Relaxed surfaces of K3SbSe4 (I-43m)

Miller indices refer to the conventional cell with roughly a = 8.1 Å. A slab's termination, or an adsorbate's site, needn't be the most stable one. Unless it was free, the lattice is the bulk crystal's, which may come from another functional.

A (110) slab (18 K, 6 Sb and 24 Se atoms), relaxed in r2SCAN+rVV10:
48
Lattice="7.9295 0 0 0 11.214 0 0 0 32.381" pbc="T T F"
K 3.936 3.055 8.156
K 3.936 8.159 8.156
Se 2.926 0 8.412
Se 6.044 5.607 8.488
K 0.091 0 10.047
Se 1.306 3.588 10.166
Se 1.306 7.626 10.166
Sb 7.769 5.607 10.299
Sb 4.043 0 10.645
Se 5.475 2.032 10.758
Se 5.475 9.182 10.758
K 3.819 5.607 11.04
Se 2.351 0 12.499
Se 6.647 5.607 12.543
K 0.097 2.715 13.159
K 0.097 8.499 13.159
K 3.973 2.664 13.542
K 3.973 8.55 13.542
Se 6.457 0 14.138
Se 2.588 5.607 14.162
K 3.925 0 16.19
Sb 7.88 0 16.19
Se 1.395 2.054 16.19
Se 5.513 3.571 16.19
K 0.083 5.607 16.19
Sb 4.071 5.607 16.19
Se 5.513 7.643 16.19
Se 1.395 9.16 16.19
Se 6.457 0 18.243
Se 2.588 5.607 18.219
K 3.973 2.664 18.839
K 3.973 8.55 18.839
K 0.097 2.715 19.222
K 0.097 8.499 19.222
Se 6.647 5.607 19.838
Se 2.351 0 19.882
K 3.819 5.607 21.341
Se 5.475 2.032 21.623
Se 5.475 9.182 21.623
Sb 4.043 0 21.736
Sb 7.769 5.607 22.082
Se 1.306 3.588 22.215
Se 1.306 7.626 22.215
K 0.091 0 22.334
Se 6.044 5.607 23.893
Se 2.926 0 23.969
K 3.936 3.055 24.225
K 3.936 8.159 24.225

A (100) slab (9 K, 3 Sb and 12 Se atoms), relaxed in r2SCAN+rVV10:
24
Lattice="7.9295 0 0 0 7.9295 0 0 0 26.3825" pbc="T T F"
Se 6.482 1.448 7.846
Se 1.448 6.482 7.846
Sb 0 0 9.241
K 3.965 3.965 9.186
K 3.965 0 9.307
K 0 3.965 9.307
Se 1.466 1.466 10.688
Se 6.464 6.464 10.688
Se 5.396 2.533 11.714
Se 2.533 5.396 11.714
K 0 0 13.191
K 3.965 0 13.191
K 0 3.965 13.191
Sb 3.965 3.965 13.191
Se 2.533 2.533 14.668
Se 5.396 5.396 14.668
Se 6.464 1.466 15.694
Se 1.466 6.464 15.694
Sb 0 0 17.142
K 3.965 0 17.075
K 0 3.965 17.075
K 3.965 3.965 17.197
Se 1.448 1.448 18.537
Se 6.482 6.482 18.537

A (510) slab (21 K, 7 Sb and 28 Se atoms), relaxed in r2SCAN+rVV10 with the first 22 atoms held:
56
Lattice="7.9295 0 0 -3.9647 20.2163 0 0 0 28.2949" pbc="T T F"
Se 1.447 12.294 12.172
Se 2.518 8.196 12.445
K 0 1.555 12.592
Sb 3.965 1.555 12.592
Se -1.447 15.131 12.739
Se 5.411 11.033 13.013
K 0 5.443 13.37
K 3.965 5.443 13.37
Se 1.447 20.069 13.727
Se 2.518 15.971 14
K 0 9.331 14.147
Sb 3.965 9.331 14.147
Se 2.518 2.69 14.294
Se -2.518 18.808 14.568
K 0 13.218 14.925
K 3.965 13.218 14.925
Se 5.411 7.628 15.282
Se 6.483 3.531 15.556
K 0 17.106 15.703
Sb 3.965 17.106 15.703
Se 2.518 10.465 15.85
Se 1.447 6.367 16.123
Se 0.966 7.743 8.184
Se 6.111 4.778 8.343
K 3.4 2.848 8.809
Se -1.048 13.193 9.138
K 3.81 6.924 9.538
Sb -0.191 6.121 9.616
K -0.091 10.112 10.167
Se 1.852 15.759 10.238
Se 1.521 4.63 10.725
K 4.142 13.32 10.786
Se 2.516 0.297 10.972
Sb 0.172 14.097 11.041
Se 5.347 3.164 11.328
Se 6.466 7.385 11.393
K 4.266 17.495 11.697
K 0.143 17.853 11.868
K 0.051 0.847 16.323
K 4.093 0.965 16.417
Se -2.507 15.468 16.922
K 3.949 4.645 17.096
Se -1.611 11.383 17.085
Sb -0.005 4.661 17.286
Se 2.554 18.224 17.552
K -0.185 8.586 17.821
Se 1.331 14.137 17.82
K 3.739 8.23 17.906
Se 1.446 2.959 18.384
K 3.696 12.075 18.732
Se 6.445 5.785 18.932
Sb -0.249 12.452 18.881
K -0.351 16.365 19.254
K 3.63 15.731 19.481
Se 1.058 10.74 20.071
Se -1.747 13.711 20.449
